Relaxed crystal structures

KMn4Sb3 (P4/mmm), relaxed in r2SCAN+rVV10:
{"group": "P4/mmm", "cell": {"a": 4.399, "c": 10.753}, "sites": [["K", "1a", 0, 0, 0], ["Mn", "4i", 0, 0.5, 0.339], ["Sb", "1b", 0, 0, 0.5], ["Sb", "2h", 0.5, 0.5, 0.1927]]}

MgMn2Sb2 (P42/nmc), relaxed in r2SCAN+rVV10:
{"group": "P4_2/nmc", "origin": 1, "cell": {"a": 4.439, "c": 13.456}, "sites": [["Mg", "2a", 0, 0, 0], ["Mn", "4c", 0, 0, 0.2522], ["Sb", "4d", 0, 0.5, 0.1302]]}

CaMnSb2 (Pnma), relaxed in r2SCAN+rVV10:
{"group": "Pnma", "cell": {"a": 21.935, "b": 4.321, "c": 4.327}, "sites": [["Ca", "4c", 0.1132, 0.25, 0.7375], ["Mn", "4c", 0.2501, 0.25, 0.2384], ["Sb", "4c", 0.0008, 0.25, 0.2314], ["Sb", "4c", 0.3271, 0.25, 0.7384]]}
